Relaxed point defects in SiN2 (Pa-3)

Each is one defect in a periodic cell, named by the atoms that it adds and removes. Nearby atoms may have rearranged, and its site needn't be the most stable one. Unless it was free, the lattice is the bulk crystal's, which may come from another functional.

O in place of one N atom (N71OSi36, charge -1), loosely relaxed in r2SCAN:
108
Lattice="0 -4.4401 -8.8802 -8.8802 0 4.4401 -4.4401 8.8802 0" pbc="T T T"
N -2.654 -2.651 -7.078
N -4.018 -0.431 -7.074
N -4.048 3.962 -7.08
Si -2.218 -0.008 -6.654
Si -6.667 4.433 -6.653
Si -4.447 -2.225 -6.646
Si -6.664 -0.007 -6.644
Si -4.451 2.207 -6.65
N -4.861 -4.014 -6.216
N -6.247 -1.797 -6.22
N -1.8 -1.805 -6.232
N -4.867 0.417 -6.222
N -6.239 2.633 -6.214
N -4.875 4.843 -6.235
N -7.09 -4.048 -4.903
N -8.474 -1.805 -4.866
N -2.646 0.421 -4.864
N -8.456 2.639 -4.853
N -4.017 2.641 -4.862
N -7.09 4.863 -4.854
N -4.035 -1.8 -4.848
N -7.087 0.41 -4.845
Si -6.689 -2.253 -4.426
Si -2.228 -2.223 -4.427
Si -8.877 -0.008 -4.429
Si -4.445 -0.008 -4.42
Si -11.104 2.211 -4.441
Si -6.662 2.208 -4.418
Si -2.22 2.221 -4.443
Si -8.884 4.442 -4.426
Si -4.441 4.443 -4.438
N -9.355 -2.649 -4.039
N -4.889 -2.646 -3.986
N -6.245 -0.453 -3.994
N -10.679 -0.428 -4.012
N -1.794 -0.429 -4.015
N -9.306 1.788 -4.004
N -4.866 1.796 -4.007
N -10.685 4.002 -4.025
N -6.24 4.012 -4.005
N -4.859 6.233 -4.023
O -7.321 -2.879 -2.869
N -2.64 1.806 -2.653
N -8.44 -0.452 -2.64
N -3.997 -0.391 -2.633
N -11.527 1.784 -2.642
N -7.082 1.784 -2.627
N -8.47 4.02 -2.638
N -4.016 4.017 -2.643
N -7.099 6.241 -2.636
Si -8.881 -2.251 -2.246
Si -4.505 -2.171 -2.161
Si -6.61 -0.063 -2.163
Si -2.221 0.002 -2.217
Si -8.874 2.212 -2.214
Si -4.433 2.227 -2.215
Si -11.133 4.441 -2.243
Si -6.672 4.448 -2.214
Si -4.436 6.658 -2.228
N -9.298 0.405 -1.794
N -4.819 0.491 -1.786
N -10.679 2.642 -1.799
N -6.239 2.652 -1.786
N -1.797 2.656 -1.803
N -9.333 4.872 -1.797
N -4.866 4.865 -1.793
N -6.233 7.084 -1.794
N -6.046 -1.604 -1.595
N -8.448 -1.808 -0.45
N -7.082 0.443 -0.385
N -2.644 0.424 -0.419
N -8.461 2.648 -0.423
N -4.015 2.656 -0.414
N -11.531 4.88 -0.447
N -7.086 4.863 -0.418
N -2.647 4.864 -0.423
N -8.391 7.083 -0.371
N -4.021 7.072 -0.425
Si -11.052 6.708 -0.055
Si -8.875 -0.008 -0.004
Si -4.444 -0.006 0.003
Si -6.663 2.22 0.01
Si -2.229 2.218 -0.005
Si -8.887 4.449 0.001
Si -4.443 4.437 0.007
Si -6.655 6.657 0.014
Si -4.449 8.871 -0.001
N -9.309 1.795 0.426
N -4.864 1.804 0.438
N -10.68 4.023 0.406
N -6.239 4.01 0.432
N -4.867 6.223 0.43
N -6.232 8.453 0.432
N -6.234 -0.38 0.495
N -9.273 6.237 0.453
N -8.461 -0.431 1.791
N -7.095 1.799 1.807
N -8.458 4.012 1.8
N -11.519 6.233 1.787
N -7.079 6.222 1.816
N -8.452 8.454 1.814
Si -6.661 -0.004 2.227
Si -8.886 2.22 2.22
Si -11.099 4.449 2.209
Si -8.877 6.656 2.23
N -9.311 0.42 2.64
N -10.673 7.076 2.649
N -9.306 4.86 2.654

O in place of one N atom (N71OSi36, atomic moments summing to 0.8 μB), loosely relaxed in r2SCAN:
108
Lattice="0 -4.4401 -8.8802 -8.8802 0 4.4401 -4.4401 8.8802 0" pbc="T T T"
N -2.649 -2.647 -7.086
N -4.017 -0.427 -7.082
N -4.03 3.986 -7.086
Si -4.442 -2.22 -6.658
Si -2.22 -0.003 -6.661
Si -4.447 2.211 -6.659
Si -6.664 4.437 -6.66
N -4.863 -4.012 -6.229
N -6.241 -1.795 -6.23
N -1.797 -1.8 -6.238
N -4.867 0.421 -6.231
N -6.236 2.642 -6.228
N -4.866 4.854 -6.24
N -7.087 -4.031 -4.89
N -8.464 -1.802 -4.867
N -4.028 -1.797 -4.858
N -7.086 0.414 -4.855
N -2.643 0.423 -4.867
N -8.455 2.641 -4.861
N -4.016 2.641 -4.868
N -7.088 4.866 -4.863
Si -6.678 -2.239 -4.454
Si -2.221 -2.221 -4.439
Si -8.879 -0.004 -4.44
Si -4.439 -0.003 -4.435
Si -11.101 2.214 -4.444
Si -6.659 2.216 -4.436
Si -2.22 2.219 -4.443
Si -8.882 4.439 -4.439
Si -4.44 4.44 -4.443
N -9.332 -2.647 -4.03
N -4.883 -2.642 -3.998
N -10.675 -0.427 -4.016
N -6.242 -0.447 -4.004
N -1.791 -0.429 -4.019
N -9.304 1.79 -4.011
N -4.864 1.795 -4.012
N -10.681 4.011 -4.023
N -6.236 4.015 -4.014
N -4.856 6.233 -4.025
O -7.24 -2.802 -2.8
N -2.641 1.798 -2.652
N -8.442 -0.445 -2.642
N -4.001 -0.408 -2.642
N -11.526 1.789 -2.647
N -7.084 1.795 -2.642
N -8.464 4.022 -2.648
N -4.013 4.017 -2.649
N -7.084 6.236 -2.646
Si -8.897 -2.239 -2.238
Si -4.44 -2.202 -2.203
Si -6.643 -0.001 -2.202
Si -2.216 0.001 -2.222
Si -8.878 2.217 -2.221
Si -4.434 2.226 -2.221
Si -11.118 4.422 -2.238
Si -6.663 4.442 -2.219
Si -4.437 6.659 -2.226
N -9.299 0.412 -1.797
N -4.839 0.455 -1.792
N -10.678 2.643 -1.8
N -6.235 2.649 -1.794
N -1.794 2.649 -1.804
N -9.325 4.874 -1.805
N -4.863 4.866 -1.799
N -6.231 7.085 -1.798
N -6.069 -1.628 -1.629
N -8.446 -1.806 -0.449
N -7.082 0.439 -0.41
N -2.642 0.427 -0.424
N -8.459 2.648 -0.431
N -4.015 2.652 -0.424
N -11.522 4.877 -0.446
N -7.087 4.867 -0.426
N -2.645 4.865 -0.426
N -8.425 7.088 -0.401
N -4.016 7.08 -0.43
Si -8.876 -0.002 -0.004
Si -4.431 0.009 0.007
Si -6.661 2.225 0.002
Si -2.225 2.221 -0.008
Si -8.882 4.445 -0.002
Si -4.442 4.44 0
Si -11.081 6.676 -0.003
Si -6.655 6.659 0.005
Si -4.445 8.874 -0.005
N -9.306 1.797 0.421
N -4.864 1.803 0.429
N -10.675 4.02 0.409
N -6.238 4.015 0.424
N -9.287 6.238 0.438
N -4.864 6.231 0.424
N -6.232 8.455 0.425
N -6.23 -0.401 0.452
N -8.455 -0.429 1.789
N -7.087 1.797 1.797
N -8.456 4.013 1.795
N -11.521 6.232 1.791
N -7.083 6.231 1.804
N -8.453 8.457 1.803
Si -6.659 -0.002 2.219
Si -8.882 2.219 2.214
Si -11.098 4.441 2.215
Si -6.662 4.439 2.222
Si -8.877 6.659 2.224
N -9.305 0.422 2.639
N -9.304 4.863 2.646
N -10.674 7.081 2.645

O in place of one N atom (N159OSi80, charge +1), relaxed in r2SCAN:
240
Lattice="4.4401 8.8802 8.8802 8.8802 -4.4401 8.8802 4.4401 8.8802 -8.8802" pbc="T T T"
N 4.888 8.478 -7.079
N 4.869 7.089 -4.866
N 6.237 9.306 -4.876
Si 6.662 6.65 -4.428
Si 6.658 11.095 -4.418
N 4.017 6.238 -4.016
N 8.458 6.235 -4.013
N 7.088 8.455 -4.02
N 7.084 12.891 -4.021
N 4.866 4.016 -2.645
N 6.235 6.234 -2.644
N 4.868 8.456 -2.647
N 9.307 8.454 -2.643
N 6.232 10.673 -2.645
Si 6.663 4.439 -2.219
Si 4.44 6.661 -2.22
Si 8.883 6.659 -2.217
Si 6.661 8.877 -2.216
Si 8.881 11.1 -2.217
Si 6.661 13.321 -2.216
N 2.652 2.652 -1.815
N 4.014 4.865 -1.794
N 8.457 4.865 -1.792
N 7.086 7.085 -1.795
N 8.455 9.305 -1.795
N 7.084 11.525 -1.797
N 8.455 13.747 -1.795
N 4.86 2.647 -0.425
N 6.237 4.865 -0.425
N 10.683 4.868 -0.42
N 4.864 7.083 -0.425
N 9.306 7.086 -0.423
N 6.235 9.306 -0.426
N 10.678 9.304 -0.424
N 9.305 11.527 -0.425
Si 2.245 2.245 -0.083
Si 0.004 0.005 0.005
Si 4.448 4.444 -0.002
Si 8.882 4.442 0.001
Si 6.66 6.662 0.001
Si 11.094 6.663 0.001
Si 4.44 8.88 0.001
Si 8.88 8.882 0.001
Si 6.661 11.101 0.001
Si 8.88 13.321 0.001
N 4.003 1.797 0.427
N 2.641 4.006 0.424
N 7.086 4.014 0.426
N 11.533 4.019 0.432
N 4.013 6.232 0.426
N 8.454 6.235 0.426
N 12.918 6.241 0.448
N 7.086 8.456 0.425
N 11.528 8.453 0.428
N 8.455 10.676 0.426
N 7.086 12.897 0.426
N 8.459 15.123 0.428
O 1.805 1.804 1.805
N 6.236 1.792 1.793
N 4.863 4.011 1.793
N 9.306 4.016 1.796
N 6.233 6.233 1.795
N 10.67 6.236 1.795
N 4.865 8.455 1.795
N 9.305 8.456 1.796
N 6.235 10.676 1.794
N 10.675 10.677 1.794
N 9.306 12.895 1.795
N 10.675 15.11 1.796
Si 2.245 -0.083 2.246
Si 4.462 2.217 2.215
Si 8.882 2.221 2.221
Si 6.662 4.44 2.22
Si 11.094 4.44 2.222
Si 4.44 6.663 2.221
Si 8.873 6.66 2.22
Si 13.237 6.686 2.245
Si 6.66 8.881 2.22
Si 11.09 8.892 2.221
Si 8.878 11.101 2.22
Si 11.1 13.315 2.22
Si 8.88 15.535 2.223
N 4.006 0.424 2.642
N 7.084 2.644 2.645
N 11.531 2.651 2.646
N 4.01 4.858 2.644
N 8.455 4.866 2.646
N 12.91 4.881 2.649
N 7.083 7.084 2.646
N 8.454 9.306 2.647
N 12.896 9.3 2.647
N 7.085 11.528 2.645
N 11.526 11.524 2.645
N 8.456 13.747 2.646
N 2.661 2.661 2.662
N 11.504 7.092 2.651
N 11.531 15.945 2.653
N 6.233 0.426 4.014
N 10.675 0.427 4.014
N 4.859 2.643 4.01
N 9.306 2.646 4.016
N 6.233 4.866 4.014
N 10.676 4.868 4.015
N 4.864 7.084 4.016
N 9.302 7.086 4.017
N 13.744 7.081 4.007
N 6.235 9.305 4.015
N 10.675 9.307 4.016
N 9.305 11.527 4.015
N 13.746 11.525 4.015
N 10.677 13.745 4.016
Si 4.445 -0.003 4.448
Si 8.88 0 4.438
Si 6.663 2.221 4.441
Si 11.1 2.221 4.44
Si 4.442 4.442 4.443
Si 8.878 4.44 4.44
Si 13.316 4.439 4.447
Si 6.658 6.661 4.442
Si 4.442 8.881 4.44
Si 8.879 8.881 4.441
Si 13.318 8.888 4.445
Si 6.659 11.1 4.434
Si 11.1 11.102 4.44
Si 8.881 13.321 4.44
Si 13.324 13.32 4.443
Si 11.089 6.661 4.452
N 7.084 -0.424 4.866
N 4.011 1.793 4.863
N 8.455 1.795 4.866
N 7.083 4.015 4.865
N 11.525 4.016 4.865
N 4.013 6.234 4.867
N 8.452 6.235 4.867
N 12.894 6.234 4.863
N 7.086 8.456 4.867
N 11.526 8.455 4.865
N 8.455 10.676 4.865
N 12.895 10.676 4.866
N 7.086 12.897 4.864
N 11.528 12.894 4.866
N 6.24 -2.645 6.24
N 9.307 -0.425 6.236
N 6.234 1.796 6.233
N 10.674 1.798 6.234
N 4.865 4.015 6.235
N 9.306 4.016 6.234
N 6.235 6.239 6.24
N 10.674 6.235 6.238
N 4.868 8.459 6.243
N 9.304 8.457 6.238
N 13.746 8.454 6.234
N 6.236 10.675 6.23
N 10.677 10.674 6.235
N 15.118 10.675 6.236
N 13.748 12.894 6.237
Si 11.1 0.012 6.649
Si 8.879 -2.218 6.655
Si 6.661 0.002 6.661
Si 8.879 2.223 6.66
Si 6.661 4.441 6.66
Si 11.1 4.441 6.662
Si 4.441 6.662 6.662
Si 8.879 6.661 6.661
Si 13.317 6.661 6.665
Si 6.662 8.88 6.655
Si 11.1 8.88 6.661
Si 8.891 11.102 6.651
Si 13.323 11.101 6.662
Si 15.541 13.321 6.663
N 7.091 -1.794 7.092
N 8.455 0.426 7.085
N 7.084 2.646 7.084
N 11.526 2.646 7.085
N 8.455 4.866 7.086
N 12.896 4.865 7.084
N 7.085 7.091 7.091
N 11.524 7.087 7.087
N 8.453 9.309 7.089
N 12.895 9.305 7.084
N 11.526 11.525 7.087
N 15.968 11.527 7.088
N 9.321 -1.791 8.47
N 10.674 0.423 8.455
N 9.305 2.644 8.455
N 6.235 4.866 8.455
N 10.674 4.865 8.456
N 4.872 7.093 8.46
N 9.304 7.085 8.456
N 13.745 7.086 8.454
N 6.24 9.328 8.478
N 10.673 9.307 8.457
N 15.115 9.307 8.455
N 13.748 11.528 8.456
Si 8.879 0.007 8.875
Si 6.659 2.221 8.878
Si 11.1 2.224 8.877
Si 8.88 4.438 8.88
Si 6.661 6.654 8.879
Si 11.102 6.66 8.881
Si 8.886 8.875 8.88
Si 13.321 8.881 8.881
Si 11.104 11.101 8.878
Si 15.542 11.101 8.882
N 8.456 1.793 9.307
N 7.085 4.014 9.305
N 11.525 4.014 9.306
N 8.455 6.236 9.308
N 12.896 6.235 9.305
N 7.088 8.469 9.322
N 11.524 8.456 9.306
N 12.897 10.677 9.306
N 9.307 -0.437 10.677
N 10.673 1.794 10.672
N 9.306 4.013 10.675
N 10.678 6.233 10.676
N 9.303 8.454 10.675
N 13.746 8.457 10.675
N 15.119 10.681 10.676
Si 11.095 0.021 11.098
Si 8.879 2.222 11.101
Si 11.102 4.438 11.102
Si 8.892 6.649 11.101
Si 13.321 6.661 11.1
Si 11.104 8.876 11.101
Si 15.54 8.882 11.099
N 11.525 2.642 11.526
N 8.456 4.863 11.527
N 12.895 4.865 11.526
N 11.526 7.085 11.528
N 12.894 9.307 11.526
N 10.673 0.423 12.892
N 10.678 4.865 12.898
N 9.306 7.086 12.896
N 13.745 7.086 12.895
Si 11.101 2.223 13.323
Si 11.103 6.66 13.323
N 11.529 4.015 13.749
N 12.897 6.235 13.747
N 12.899 4.872 15.973

As in place of one Si atom (AsN160Si79, charge +1), relaxed in r2SCAN:
240
Lattice="4.4401 8.8802 8.8802 8.8802 -4.4401 8.8802 4.4401 8.8802 -8.8802" pbc="T T T"
N 4.872 8.447 -7.039
N 4.865 7.086 -4.863
N 6.235 9.307 -4.864
Si 6.662 6.66 -4.436
Si 4.44 8.881 -4.426
Si 6.664 11.102 -4.435
N 4.015 6.234 -4.014
N 8.455 6.234 -4.016
N 7.086 8.455 -4.014
N 7.086 12.896 -4.015
N 4.866 4.015 -2.645
N 6.234 6.234 -2.645
N 4.866 8.455 -2.644
N 9.307 8.454 -2.644
N 6.235 10.675 -2.645
Si 2.224 4.445 -2.221
Si 6.659 4.44 -2.22
Si 4.439 6.66 -2.218
Si 8.875 6.662 -2.223
Si 6.661 8.881 -2.218
Si 8.88 11.099 -2.22
Si 6.657 13.315 -2.223
N 2.645 2.646 -1.794
N 4.016 4.865 -1.793
N 8.454 4.866 -1.795
N 7.084 7.085 -1.795
N 8.456 9.305 -1.794
N 7.085 11.525 -1.795
N 8.453 13.744 -1.795
N 4.867 2.646 -0.425
N 6.236 4.866 -0.426
N 10.678 4.868 -0.43
N 4.865 7.086 -0.425
N 9.301 7.087 -0.427
N 6.235 9.305 -0.426
N 10.675 9.306 -0.426
N 9.305 11.524 -0.425
As 0 0 0
Si 2.238 2.243 0.004
Si 6.66 2.22 0
Si 4.445 4.444 0
Si 8.867 4.441 -0.001
Si 6.658 6.661 0
Si 11.078 6.677 -0.003
Si 4.44 8.88 0
Si 8.878 8.885 0
Si 6.659 11.097 0
Si 8.878 13.307 0.001
N 4.017 1.795 0.427
N 2.648 4.02 0.427
N 7.085 4.015 0.425
N 11.479 4.008 0.432
N 4.015 6.235 0.425
N 8.455 6.235 0.426
N 12.888 6.281 0.432
N 7.087 8.455 0.425
N 11.526 8.458 0.425
N 8.454 10.675 0.426
N 7.084 12.894 0.425
N 8.45 15.117 0.428
N 1.794 1.794 1.794
N 6.236 1.796 1.795
N 4.867 4.015 1.795
N 9.304 4.015 1.794
N 6.235 6.235 1.794
N 10.677 6.234 1.793
N 4.866 8.455 1.794
N 9.307 8.454 1.794
N 6.235 10.674 1.794
N 10.675 10.675 1.794
N 9.305 12.895 1.795
N 10.674 15.117 1.794
Si 2.243 0.004 2.238
Si 4.446 2.223 2.223
Si 8.876 2.218 2.221
Si 2.224 4.445 2.223
Si 6.66 4.442 2.22
Si 11.084 4.443 2.242
Si 4.44 6.661 2.217
Si 8.876 6.662 2.222
Si 13.324 6.678 2.243
Si 6.66 8.88 2.217
Si 11.1 8.884 2.223
Si 8.88 11.098 2.221
Si 11.101 13.315 2.222
Si 8.877 15.518 2.237
N 4.02 0.427 2.647
N 2.646 2.646 2.646
N 7.086 2.647 2.646
N 11.526 2.646 2.644
N 4.017 4.866 2.645
N 8.455 4.866 2.646
N 12.892 4.87 2.643
N 7.085 7.086 2.644
N 11.526 7.085 2.645
N 8.456 9.304 2.646
N 12.896 9.307 2.645
N 7.086 11.524 2.645
N 11.525 11.525 2.645
N 8.453 13.741 2.647
N 11.526 15.967 2.645
N 6.236 0.424 4.015
N 10.675 0.426 4.015
N 4.866 2.644 4.016
N 9.306 2.646 4.014
N 6.234 4.864 4.015
N 10.674 4.867 4.019
N 4.865 7.085 4.014
N 9.306 7.085 4.014
N 13.748 7.087 4.02
N 6.234 9.305 4.015
N 10.676 9.306 4.015
N 9.305 11.526 4.015
N 13.745 11.527 4.014
N 10.674 13.747 4.014
Si 4.443 0 4.444
Si 8.88 0.002 4.436
Si 6.661 2.219 4.44
Si 11.099 2.219 4.445
Si 4.441 4.436 4.438
Si 8.876 4.439 4.442
Si 6.661 6.656 4.435
Si 11.099 6.664 4.445
Si 4.44 8.879 4.426
Si 8.884 8.881 4.438
Si 13.319 8.884 4.442
Si 6.661 11.102 4.436
Si 11.1 11.101 4.44
Si 8.881 13.318 4.444
Si 13.317 13.32 4.436
N 7.086 -0.427 4.866
N 4.015 1.794 4.866
N 8.456 1.795 4.865
N 7.085 4.014 4.865
N 11.526 4.015 4.866
N 4.013 6.233 4.86
N 8.455 6.235 4.866
N 12.895 6.235 4.866
N 7.087 8.453 4.861
N 11.526 8.456 4.866
N 8.454 10.675 4.866
N 12.894 10.676 4.864
N 7.085 12.894 4.865
N 11.525 12.896 4.865
N 6.235 -2.646 6.235
N 9.308 -0.421 6.233
N 6.235 1.796 6.235
N 10.675 1.796 6.236
N 4.865 4.014 6.235
N 9.305 4.016 6.234
N 6.234 6.235 6.235
N 10.676 6.234 6.236
N 4.868 8.45 6.237
N 9.305 8.455 6.234
N 13.744 8.455 6.235
N 6.234 10.674 6.237
N 10.675 10.674 6.234
N 15.115 10.675 6.235
N 13.741 12.893 6.233
Si 8.883 -2.198 6.643
Si 4.436 6.642 6.637
Si 6.677 8.877 6.638
Si 15.518 13.316 6.643
Si 6.659 0.005 6.659
Si 8.88 2.222 6.659
Si 6.661 4.436 6.657
Si 11.1 4.44 6.663
Si 8.884 6.659 6.659
Si 13.32 6.659 6.663
Si 11.1 8.879 6.66
Si 8.884 11.102 6.66
Si 13.315 11.097 6.657
N 7.086 -1.796 7.086
N 8.456 0.426 7.085
N 7.086 2.645 7.086
N 11.525 2.646 7.086
N 8.454 4.866 7.086
N 12.895 4.865 7.086
N 7.084 7.087 7.087
N 11.526 7.085 7.086
N 8.457 9.305 7.086
N 12.894 9.305 7.085
N 11.525 11.525 7.085
N 15.967 11.527 7.087
N 4.872 7.039 8.448
N 6.281 9.312 8.448
N 9.31 -1.797 8.452
N 10.676 0.426 8.455
N 9.306 2.645 8.454
N 6.234 4.863 8.455
N 10.674 4.865 8.455
N 9.306 7.085 8.455
N 13.745 7.085 8.455
N 10.675 9.306 8.455
N 15.113 9.3 8.453
N 13.743 11.525 8.453
Si 8.882 0.014 8.88
Si 6.66 2.22 8.88
Si 11.101 2.223 8.881
Si 8.883 4.436 8.88
Si 6.682 6.643 8.883
Si 11.102 6.659 8.88
Si 8.893 8.879 8.881
Si 13.315 8.877 8.88
Si 15.522 11.077 8.876
N 8.456 1.796 9.305
N 7.085 4.014 9.306
N 11.526 4.016 9.306
N 8.459 6.233 9.307
N 12.895 6.235 9.306
N 7.083 8.452 9.31
N 11.524 8.454 9.306
N 12.894 10.675 9.305
N 9.307 -0.423 10.675
N 10.675 1.795 10.675
N 9.305 4.015 10.675
N 10.677 6.235 10.675
N 9.306 8.455 10.675
N 13.744 8.455 10.674
N 15.115 10.675 10.674
Si 8.88 2.222 11.1
Si 11.099 4.44 11.099
Si 8.886 6.659 11.103
Si 13.321 6.66 11.098
Si 11.102 8.88 11.101
Si 15.536 8.875 11.101
N 11.526 2.645 11.525
N 8.453 4.866 11.524
N 12.894 4.865 11.524
N 11.527 7.086 11.526
N 12.895 9.305 11.525
N 10.674 0.424 12.895
N 10.674 4.865 12.894
N 9.305 7.086 12.896
N 13.746 7.086 12.894
Si 11.097 2.218 13.315
Si 11.098 6.66 13.316
N 11.525 4.014 13.744
N 12.895 6.234 13.743
N 12.888 4.873 15.919

As in place of one Si atom (AsN160Si79, charge -1), relaxed in r2SCAN:
240
Lattice="4.4401 8.8802 8.8802 8.8802 -4.4401 8.8802 4.4401 8.8802 -8.8802" pbc="T T T"
N 4.921 8.388 -6.909
N 4.863 7.069 -4.841
N 6.242 9.312 -4.849
Si 6.659 6.659 -4.438
Si 6.659 11.098 -4.44
N 4.013 6.223 -3.992
N 8.454 6.235 -4.015
N 7.089 8.455 -4.005
N 7.085 12.894 -4.016
N 4.868 4.013 -2.643
N 6.235 6.234 -2.642
N 4.865 8.453 -2.641
N 9.302 8.458 -2.644
N 6.234 10.674 -2.643
Si 2.221 4.441 -2.221
Si 6.661 4.44 -2.221
Si 4.44 6.656 -2.216
Si 8.878 6.662 -2.22
Si 6.66 8.881 -2.219
Si 8.879 11.1 -2.221
Si 6.661 13.32 -2.219
N 2.648 2.661 -1.804
N 4.018 4.863 -1.79
N 8.445 4.868 -1.8
N 7.084 7.086 -1.792
N 8.451 9.309 -1.794
N 7.083 11.524 -1.793
N 8.446 13.729 -1.802
N 4.875 2.648 -0.424
N 6.234 4.867 -0.424
N 10.64 4.865 -0.416
N 4.866 7.086 -0.424
N 9.298 7.092 -0.423
N 6.233 9.307 -0.425
N 10.664 9.327 -0.427
N 9.302 11.527 -0.424
As 0 0 0
Si 2.235 2.218 -0.009
Si 6.66 2.22 0
Si 4.442 4.439 0.001
Si 8.871 4.444 0
Si 6.66 6.662 0.002
Si 11.094 6.681 0.012
Si 4.44 8.88 0
Si 8.877 8.886 0.001
Si 6.658 11.102 0
Si 8.878 13.312 0.003
N 4.032 1.801 0.433
N 2.648 4.017 0.424
N 7.083 4.017 0.427
N 4.017 6.235 0.426
N 8.446 6.243 0.428
N 7.083 8.458 0.426
N 11.51 8.479 0.422
N 8.453 10.676 0.426
N 7.078 12.886 0.427
N 8.464 15.081 0.425
N 11.349 3.96 0.491
N 12.83 6.41 0.48
N 1.789 1.788 1.788
N 6.235 1.794 1.796
N 4.865 4.014 1.795
N 9.281 4.018 1.81
N 6.233 6.237 1.794
N 10.668 6.235 1.807
N 4.866 8.456 1.792
N 9.305 8.457 1.795
N 6.236 10.675 1.792
N 10.675 10.675 1.797
N 9.308 12.887 1.801
N 10.687 15.106 1.795
Si 2.22 -0.01 2.234
Si 4.44 2.217 2.218
Si 8.878 2.223 2.22
Si 2.219 4.44 2.219
Si 6.655 4.441 2.224
Si 11.08 4.429 2.227
Si 4.44 6.659 2.22
Si 8.877 6.66 2.223
Si 13.313 6.673 2.219
Si 6.661 8.883 2.219
Si 11.101 8.882 2.218
Si 8.882 11.101 2.222
Si 6.66 13.319 2.221
Si 11.104 13.316 2.22
Si 8.892 15.534 2.241
N 4.019 0.422 2.647
N 2.643 2.641 2.643
N 7.083 2.644 2.647
N 4.014 4.863 2.645
N 7.083 7.088 2.645
N 8.456 9.307 2.645
N 12.898 9.314 2.649
N 7.087 11.526 2.643
N 11.526 11.525 2.648
N 11.542 15.955 2.648
N 11.525 2.634 2.653
N 8.432 4.868 2.656
N 12.896 4.855 2.68
N 11.517 7.088 2.662
N 8.457 13.739 2.651
N 6.234 0.426 4.015
N 10.676 0.426 4.015
N 4.864 2.644 4.013
N 9.304 2.645 4.015
N 6.23 4.863 4.016
N 10.67 4.862 4.022
N 4.866 7.08 4.005
N 9.305 7.084 4.015
N 13.745 7.087 4.019
N 6.241 9.308 4.006
N 10.679 9.307 4.014
N 9.307 11.525 4.016
N 13.746 11.526 4.015
N 10.676 13.743 4.016
Si 4.44 -0.001 4.441
Si 8.88 0.002 4.435
Si 6.658 2.22 4.439
Si 11.101 2.217 4.444
Si 4.438 4.438 4.44
Si 8.875 4.44 4.442
Si 13.318 4.44 4.449
Si 6.66 6.66 4.438
Si 11.101 6.66 4.442
Si 4.443 8.88 4.431
Si 8.885 8.88 4.438
Si 13.322 8.882 4.44
Si 6.659 11.103 4.437
Si 11.102 11.1 4.441
Si 8.88 13.318 4.445
Si 13.32 13.321 4.439
N 7.085 -0.424 4.864
N 4.015 1.794 4.865
N 8.453 1.795 4.864
N 7.082 4.013 4.866
N 11.519 4.011 4.874
N 4.015 6.233 4.861
N 8.455 6.236 4.865
N 12.895 6.24 4.876
N 7.09 8.457 4.858
N 11.531 8.457 4.864
N 8.457 10.674 4.865
N 12.897 10.676 4.867
N 7.084 12.894 4.865
N 11.526 12.894 4.865
N 6.218 -2.635 6.232
N 9.303 -0.419 6.229
N 6.234 1.795 6.232
N 10.674 1.794 6.237
N 4.862 4.006 6.231
N 9.304 4.013 6.235
N 6.244 6.232 6.218
N 10.678 6.232 6.235
N 4.864 8.465 6.2
N 9.328 8.452 6.224
N 13.747 8.457 6.235
N 6.236 10.686 6.227
N 10.677 10.676 6.233
N 15.118 10.678 6.238
N 13.741 12.898 6.233
Si 8.869 -2.214 6.639
Si 15.541 13.33 6.646
Si 6.657 0.004 6.661
Si 8.878 2.219 6.658
Si 6.659 4.438 6.662
Si 11.099 4.437 6.661
Si 4.448 6.647 6.661
Si 8.883 6.66 6.657
Si 13.321 6.661 6.66
Si 6.681 8.891 6.654
Si 11.105 8.879 6.656
Si 8.883 11.097 6.66
Si 13.32 11.103 6.662
N 7.073 -1.786 7.085
N 8.453 0.433 7.079
N 7.085 2.645 7.083
N 11.525 2.644 7.088
N 8.456 4.863 7.085
N 12.895 4.864 7.089
N 7.093 7.084 7.074
N 11.528 7.083 7.086
N 8.479 9.301 7.07
N 12.895 9.306 7.085
N 11.526 11.526 7.084
N 15.971 11.532 7.092
N 4.931 6.909 8.4
N 6.411 9.36 8.389
N 13.729 11.519 8.447
N 9.297 -1.761 8.455
N 10.682 0.433 8.453
N 9.307 2.644 8.454
N 6.25 4.841 8.458
N 10.677 4.862 8.454
N 9.314 7.077 8.452
N 13.743 7.085 8.454
N 10.678 9.303 8.453
N 15.112 9.302 8.456
Si 8.882 0.008 8.877
Si 6.66 2.22 8.88
Si 11.102 2.218 8.88
Si 8.883 4.434 8.88
Si 6.666 6.639 8.868
Si 11.101 6.658 8.878
Si 8.89 8.875 8.88
Si 13.319 8.881 8.88
Si 15.526 11.102 8.889
N 8.458 1.793 9.304
N 7.096 3.993 9.308
N 11.527 4.013 9.305
N 8.462 6.228 9.303
N 12.894 6.234 9.304
N 7.12 8.454 9.296
N 11.527 8.453 9.304
N 12.885 10.672 9.304
N 9.315 -0.41 10.682
N 10.677 1.796 10.674
N 9.309 4.011 10.675
N 10.676 6.234 10.672
N 9.316 8.452 10.68
N 13.743 8.457 10.671
N 15.112 10.659 10.684
Si 8.882 2.22 11.101
Si 11.101 4.439 11.099
Si 8.883 6.657 11.1
Si 13.321 6.664 11.096
Si 11.1 8.88 11.101
N 11.526 2.645 11.523
N 8.458 4.861 11.524
N 12.896 4.867 11.521
N 11.525 7.085 11.522
N 12.893 9.307 11.523
N 10.676 0.426 12.896
N 10.671 4.865 12.886
N 9.306 7.085 12.895
N 13.747 7.097 12.873
Si 11.101 2.222 13.32
Si 11.102 6.661 13.318
N 11.518 4.008 13.729
N 12.898 6.251 13.721
N 12.84 4.931 15.789
